Relaxed structures: Fm-3m PbSe(110) on Pbcn MgTe2O5(001)

3 cells of PbSe(110) on 1 of MgTe2O5(001), with [1-1-2] along [100]; the film is strained by −0.5% and −4.1% in the plane and +1.9% along its normal. The learned potential PET-MAD placed the film on the substrate, for up to three pairs of terminations. DFT then relaxed up to 6 Å on each side of the interface, with the rest of the substrate held and the rest of the film rigid, and the same atoms of each slab alone.

The interface (14 Mg, 70 O, 33 Pb, 33 Se and 28 Te atoms), relaxed in r2SCAN+rVV10:
178
Lattice="7.2171 0 0 0 10.5865 0 0 0 60.48" pbc="T T F"
Te 6.075 3.821 7.896
Te 4.749 9.116 7.894
O 4.499 4.698 8.238
O 6.326 9.992 8.235
O 5.9 2.233 8.888
O 4.917 7.529 8.886
O 0.078 4.672 9.113
O 3.526 9.963 9.113
Mg 0.074 0.663 9.433
Mg 3.531 5.957 9.433
O 1.459 2.101 9.643
O 2.141 7.391 9.648
O 2.524 4.588 10.478
O 1.083 9.883 10.48
Te 0.975 3.573 10.658
Te 2.631 8.864 10.661
Te 4.531 1.651 10.751
Te 6.293 6.943 10.752
O 6.136 0.743 11.087
O 4.688 6.036 11.089
O 4.928 3.147 11.822
O 5.9 8.439 11.824
O 3.588 0.653 12.211
Mg 3.588 4.689 12.241
O 0.022 5.948 12.209
Mg 0.018 9.984 12.241
O 2.184 3.142 12.632
O 1.425 8.435 12.633
O 1.075 0.698 13.416
O 2.534 5.991 13.416
Te 2.648 1.641 13.676
Te 6.257 3.653 13.745
Te 0.96 6.934 13.676
Te 4.569 8.946 13.745
O 4.683 4.596 14.006
O 6.142 9.889 14.006
O 5.841 2.166 14.8
O 4.985 7.459 14.8
Mg 0 0.598 15.196
O 0 4.642 15.196
Mg 3.609 5.891 15.196
O 3.609 9.936 15.196
O 1.376 2.166 15.591
O 2.232 7.459 15.591
O 2.534 4.596 16.385
O 1.075 9.889 16.385
Te 0.96 3.653 16.646
Te 2.648 8.946 16.646
Te 4.569 1.641 16.715
Te 6.257 6.934 16.715
O 6.142 0.698 16.976
O 4.683 5.991 16.976
O 4.985 3.128 17.77
O 5.841 8.421 17.77
O 3.609 0.651 18.165
Mg 3.609 4.695 18.165
O 0 5.944 18.165
Mg 0 9.989 18.165
O 2.232 3.128 18.56
O 1.376 8.421 18.56
O 1.075 0.698 19.355
O 2.534 5.991 19.355
Te 2.648 1.641 19.616
Te 0.96 6.934 19.616
Te 6.257 3.653 19.685
Te 4.569 8.946 19.685
O 4.683 4.596 19.945
O 6.142 9.889 19.945
O 5.841 2.166 20.74
O 4.985 7.459 20.74
Mg 0 0.598 21.135
O 0 4.642 21.135
Mg 3.609 5.891 21.135
O 3.609 9.936 21.135
O 1.376 2.166 21.53
O 2.232 7.459 21.53
O 2.534 4.596 22.325
O 1.075 9.889 22.325
Te 0.96 3.653 22.585
Te 2.648 8.946 22.585
Te 4.569 1.641 22.654
Te 6.257 6.934 22.654
O 6.135 0.676 22.909
O 4.682 5.983 22.888
O 5.056 3.141 23.664
O 5.822 8.381 23.778
O 0.016 5.892 24.021
Mg 3.636 4.683 24.059
Mg 7.203 9.972 24.125
O 3.681 0.683 24.198
O 2.319 3.116 24.539
O 1.343 8.424 24.475
O 2.51 5.998 25.18
O 1.126 0.724 25.343
Te 0.923 6.926 25.524
Te 2.729 1.648 25.62
Te 6.277 3.575 25.616
O 4.756 4.62 25.798
Te 4.596 8.89 25.763
O 6.169 9.864 25.965
O 5.791 2.122 26.635
Mg 3.681 5.959 26.802
O 5.01 7.453 26.859
Mg 7.185 0.69 26.996
O 0.014 4.716 27.1
O 2.201 7.566 27.204
O 3.607 9.96 27.221
O 1.26 2.259 27.698
O 2.817 4.662 28.027
Te 1.134 3.979 28.442
O 0.94 10.01 28.372
Te 2.492 8.96 28.461
Pb 6.101 8.552 30.489
Pb 1.27 1.325 30.56
Pb 3.779 5.068 30.614
Se 1.174 6.884 30.599
Se 5.96 3.296 30.653
Se 3.708 10.555 30.798
Se 7.149 10.313 32.547
Se 2.414 3.365 32.561
Pb 0.008 5.076 32.621
Se 4.87 6.96 32.655
Pb 2.433 8.632 32.689
Pb 4.876 1.659 32.765
Pb 1.228 1.607 35.024
Pb 3.61 5.136 34.974
Se 1.204 6.908 35.002
Pb 6.026 8.629 34.999
Se 3.579 10.431 35.024
Se 6.034 3.426 35.055
Pb 4.811 1.62 37.14
Se 2.405 3.384 37.14
Pb 0 5.149 37.14
Se 4.811 6.913 37.14
Pb 2.405 8.678 37.14
Se 0 10.442 37.14
Pb 1.203 1.62 39.355
Se 6.014 3.384 39.355
Pb 3.608 5.149 39.355
Se 1.203 6.913 39.355
Pb 6.014 8.678 39.355
Se 3.608 10.442 39.355
Pb 4.811 1.62 41.569
Se 2.405 3.384 41.569
Pb 0 5.149 41.569
Se 4.811 6.913 41.569
Pb 2.405 8.678 41.569
Se 0 10.442 41.569
Pb 1.203 1.62 43.784
Se 6.014 3.384 43.784
Pb 3.608 5.149 43.784
Se 1.203 6.913 43.784
Pb 6.014 8.678 43.784
Se 3.608 10.442 43.784
Pb 4.811 1.62 45.999
Se 2.405 3.384 45.999
Pb 0 5.149 45.999
Se 4.811 6.913 45.999
Pb 2.405 8.678 45.999
Se 0 10.442 45.999
Pb 1.205 1.623 48.109
Se 6.016 3.381 48.111
Pb 3.61 5.152 48.109
Se 1.205 6.909 48.111
Pb 6.016 8.68 48.109
Se 3.611 10.438 48.111
Se 2.411 3.384 50.544
Se 4.817 6.912 50.544
Se 0.005 10.441 50.544
Pb 4.813 1.617 50.568
Pb 0.002 5.146 50.568
Pb 2.408 8.675 50.568
Pb 1.195 1.633 52.5
Se 6.021 3.376 52.537
Pb 3.601 5.161 52.5
Se 1.21 6.905 52.537
Pb 6.007 8.69 52.5
Se 3.616 10.434 52.537

The strained slab of Fm-3m PbSe(110) alone (33 Pb and 33 Se atoms), relaxed in r2SCAN+rVV10:
66
Lattice="7.2171 0 0 0 10.5865 0 0 0 35.84" pbc="T T F"
Pb 1.301 1.549 7.042
Se 6.059 3.369 6.986
Pb 3.706 5.076 7.043
Se 1.247 6.894 6.987
Pb 6.112 8.605 7.042
Se 3.654 10.426 6.987
Pb 4.857 1.6 8.959
Se 2.436 3.361 8.995
Pb 0.045 5.126 8.959
Se 4.844 6.889 8.994
Pb 2.45 8.655 8.957
Se 0.03 10.419 8.994
Pb 1.233 1.603 11.393
Se 6.049 3.366 11.378
Pb 3.64 5.131 11.394
Se 1.239 6.893 11.378
Pb 6.047 8.66 11.394
Se 3.644 10.423 11.377
Pb 4.85 1.598 13.49
Se 2.444 3.362 13.49
Pb 0.038 5.126 13.49
Se 4.85 6.891 13.49
Pb 2.444 8.655 13.49
Se 0.038 10.42 13.49
Pb 1.241 1.598 15.704
Se 6.053 3.362 15.704
Pb 3.647 5.126 15.704
Se 1.241 6.891 15.704
Pb 6.053 8.655 15.704
Se 3.647 10.42 15.704
Pb 4.85 1.598 17.919
Se 2.444 3.362 17.919
Pb 0.038 5.126 17.919
Se 4.85 6.891 17.919
Pb 2.444 8.655 17.919
Se 0.038 10.42 17.919
Pb 1.241 1.598 20.134
Se 6.053 3.362 20.134
Pb 3.647 5.126 20.134
Se 1.241 6.891 20.134
Pb 6.053 8.655 20.134
Se 3.647 10.42 20.134
Pb 4.85 1.598 22.348
Se 2.444 3.362 22.348
Pb 0.038 5.126 22.348
Se 4.85 6.891 22.348
Pb 2.444 8.655 22.348
Se 0.038 10.42 22.348
Pb 1.243 1.6 24.459
Se 6.055 3.358 24.46
Pb 3.649 5.129 24.459
Se 1.244 6.887 24.46
Pb 6.055 8.658 24.459
Se 3.65 10.416 24.46
Pb 4.852 1.595 26.917
Se 2.45 3.361 26.894
Pb 0.041 5.124 26.917
Se 4.856 6.89 26.894
Pb 2.446 8.652 26.917
Se 0.044 10.419 26.894
Pb 1.234 1.61 28.849
Pb 3.64 5.139 28.849
Pb 6.045 8.668 28.849
Se 6.06 3.354 28.887
Se 1.249 6.883 28.887
Se 3.655 10.412 28.887
